Relaxed surfaces of Ba2Pd5As3 (Ibam)

Miller indices refer to the conventional cell with roughly a = 10.2 Å, b = 13.0 Å, c = 6.6 Å. A slab's termination, or an adsorbate's site, needn't be the most stable one. Unless it was free, the lattice is the bulk crystal's, which may come from another functional.

A (100) slab with O added as an adsorbate (12 As, 8 Ba, 1 O and 20 Pd atoms), relaxed in r2SCAN with the first 22 atoms held:
41
Lattice="6.5721 0 0 0 12.7705 0 0 0 25.8319" pbc="T T F"
Ba 3.286 4.558 6.859
Ba 0 8.212 6.859
Pd 0 4.869 8.128
Pd 3.286 7.901 8.128
As 3.286 1.601 8.169
As 0 11.17 8.169
As 1.643 6.385 9.042
As 4.929 6.385 9.042
Pd 1.434 2.822 9.12
Pd 5.138 2.822 9.12
Pd 1.852 9.949 9.12
Pd 4.72 9.949 9.12
Pd 1.643 0 9.211
Pd 4.929 0 9.211
Pd 3.286 4.827 10.155
Pd 0 7.944 10.155
As 0 1.432 10.558
As 3.286 11.338 10.558
Ba 0 4.709 11.566
Ba 3.286 8.062 11.566
Ba 3.286 1.676 11.766
Ba 0 11.094 11.766
As 3.277 4.91 12.832
As 0.013 7.79 12.874
Pd 0.001 1.603 13.131
Pd 3.238 11.226 13.219
As 4.9 0.07 14.098
Pd 1.855 3.448 14.234
Pd 4.736 3.531 14.222
Pd 1.719 6.353 14.173
Pd 4.876 6.374 14.159
Pd 1.42 9.247 14.241
Pd 5.141 9.248 14.219
As 1.685 0.162 14.287
Pd 6.57 11.392 15.039
As 0.018 4.722 15.127
As 3.284 8.081 15.163
Pd 3.392 1.496 15.392
Ba 3.465 11.284 16.746
Ba 6.306 1.668 16.828
O 4.214 0.688 17.292

A (100) slab with O added as an adsorbate (12 As, 8 Ba, 1 O and 20 Pd atoms), relaxed in r2SCAN with the first 22 atoms held:
41
Lattice="6.5721 0 0 0 12.7705 0 0 0 25.8319" pbc="T T F"
Ba 3.286 4.558 6.859
Ba 0 8.212 6.859
Pd 0 4.869 8.128
Pd 3.286 7.901 8.128
As 3.286 1.601 8.169
As 0 11.17 8.169
As 1.643 6.385 9.042
As 4.929 6.385 9.042
Pd 1.434 2.822 9.12
Pd 5.138 2.822 9.12
Pd 1.852 9.949 9.12
Pd 4.72 9.949 9.12
Pd 1.643 0 9.211
Pd 4.929 0 9.211
Pd 3.286 4.827 10.155
Pd 0 7.944 10.155
As 0 1.432 10.558
As 3.286 11.338 10.558
Ba 0 4.709 11.566
Ba 3.286 8.062 11.566
Ba 3.286 1.676 11.766
Ba 0 11.094 11.766
As 3.274 4.989 12.928
As 0.005 8.005 13.006
Pd 3.265 11.242 13.127
Pd 0.024 1.574 13.187
Pd 1.881 3.464 14.215
Pd 4.687 3.478 14.21
Pd 1.42 6.321 14.205
Pd 5.137 6.312 14.184
Pd 4.733 9.147 14.205
Pd 1.828 9.166 14.223
As 4.997 12.695 14.152
As 1.57 12.681 14.308
Pd 3.307 1.35 15.044
Pd 6.54 11.009 14.972
As 6.57 4.533 15.199
As 3.282 7.539 15.249
Ba 6.307 1.406 16.939
Ba 3.593 11.132 16.927
O 5.01 12.592 17.857

A (100) slab with CO added as an adsorbate (12 As, 8 Ba, 1 C, 1 O and 20 Pd atoms), relaxed in r2SCAN with the first 22 atoms held:
42
Lattice="6.5721 0 0 0 12.7705 0 0 0 25.8319" pbc="T T F"
Ba 3.286 4.558 6.859
Ba 0 8.212 6.859
Pd 0 4.869 8.128
Pd 3.286 7.901 8.128
As 3.286 1.601 8.169
As 0 11.17 8.169
As 1.643 6.385 9.042
As 4.929 6.385 9.042
Pd 1.434 2.822 9.12
Pd 5.138 2.822 9.12
Pd 1.852 9.949 9.12
Pd 4.72 9.949 9.12
Pd 1.643 0 9.211
Pd 4.929 0 9.211
Pd 3.286 4.827 10.155
Pd 0 7.944 10.155
As 0 1.432 10.558
As 3.286 11.338 10.558
Ba 0 4.709 11.566
Ba 3.286 8.062 11.566
Ba 3.286 1.676 11.766
Ba 0 11.094 11.766
As 3.286 4.953 12.806
As 0 7.83 12.839
Pd 3.287 11.191 13.119
Pd 0.001 1.522 13.251
Pd 1.866 3.541 14.211
Pd 4.705 3.54 14.211
Pd 1.693 6.413 14.153
Pd 4.879 6.413 14.153
Pd 1.419 9.295 14.189
Pd 5.152 9.294 14.188
As 1.573 12.597 14.277
As 4.998 12.601 14.278
Pd 3.284 1.369 15.034
As -0.001 4.771 15.093
As 3.286 8.09 15.152
Pd 6.571 11.206 15.709
Ba 0.002 1.775 16.505
Ba 3.287 10.96 16.63
C 0.007 11.487 17.56
O 0.019 12.297 18.44

A (100) slab with CO added as an adsorbate (12 As, 8 Ba, 1 C, 1 O and 20 Pd atoms), relaxed in r2SCAN with the first 22 atoms held:
42
Lattice="6.5721 0 0 0 12.7705 0 0 0 25.8319" pbc="T T F"
Ba 3.286 4.558 6.859
Ba 0 8.212 6.859
Pd 0 4.869 8.128
Pd 3.286 7.901 8.128
As 3.286 1.601 8.169
As 0 11.17 8.169
As 1.643 6.385 9.042
As 4.929 6.385 9.042
Pd 1.434 2.822 9.12
Pd 5.138 2.822 9.12
Pd 1.852 9.949 9.12
Pd 4.72 9.949 9.12
Pd 1.643 0 9.211
Pd 4.929 0 9.211
Pd 3.286 4.827 10.155
Pd 0 7.944 10.155
As 0 1.432 10.558
As 3.286 11.338 10.558
Ba 0 4.709 11.566
Ba 3.286 8.062 11.566
Ba 3.286 1.676 11.766
Ba 0 11.094 11.766
As 0.001 7.822 12.802
As 3.285 4.934 12.856
Pd 0.002 1.568 13.106
Pd 3.279 11.258 13.257
Pd 1.58 6.352 14.149
Pd 4.999 6.353 14.15
Pd 1.871 3.458 14.203
Pd 4.726 3.454 14.176
Pd 1.423 9.229 14.211
Pd 5.157 9.238 14.212
As 1.735 0.227 14.305
As 4.847 0.192 14.289
Pd 0.015 11.428 15.008
As 0.006 4.675 15.146
As 3.29 7.99 15.081
Pd 3.288 1.573 15.812
Ba 3.272 10.977 16.447
Ba 6.508 1.824 16.675
C 2.922 1.957 17.594
O 2.265 1.982 18.577

A (100) slab (12 As, 8 Ba and 20 Pd atoms), relaxed in r2SCAN with the first 22 atoms held:
40
Lattice="6.5721 0 0 0 12.7705 0 0 0 25.8319" pbc="T T F"
Ba 3.286 4.558 6.859
Ba 0 8.212 6.859
Pd 0 4.869 8.128
Pd 3.286 7.901 8.128
As 3.286 1.601 8.169
As 0 11.17 8.169
As 1.643 6.385 9.042
As 4.929 6.385 9.042
Pd 1.434 2.822 9.12
Pd 5.138 2.822 9.12
Pd 1.852 9.949 9.12
Pd 4.72 9.949 9.12
Pd 1.643 0 9.211
Pd 4.929 0 9.211
Pd 3.286 4.827 10.155
Pd 0 7.944 10.155
As 0 1.432 10.558
As 3.286 11.338 10.558
Ba 0 4.709 11.566
Ba 3.286 8.062 11.566
Ba 3.286 1.676 11.766
Ba 0 11.094 11.766
As 3.286 4.939 12.76
As 0 7.81 12.779
Pd 0 1.555 13.173
Pd 3.286 11.222 13.161
Pd 1.693 6.392 14.109
Pd 4.879 6.392 14.109
Pd 1.847 3.585 14.23
Pd 4.725 3.585 14.23
Pd 1.424 9.215 14.221
Pd 5.148 9.215 14.221
As 1.641 0.002 14.289
As 4.931 0.002 14.29
Pd 3.286 1.531 15.184
As 0 4.832 15.152
As 3.286 8.01 15.175
Pd 0 11.258 15.216
Ba 0 1.847 16.459
Ba 3.285 10.959 16.473
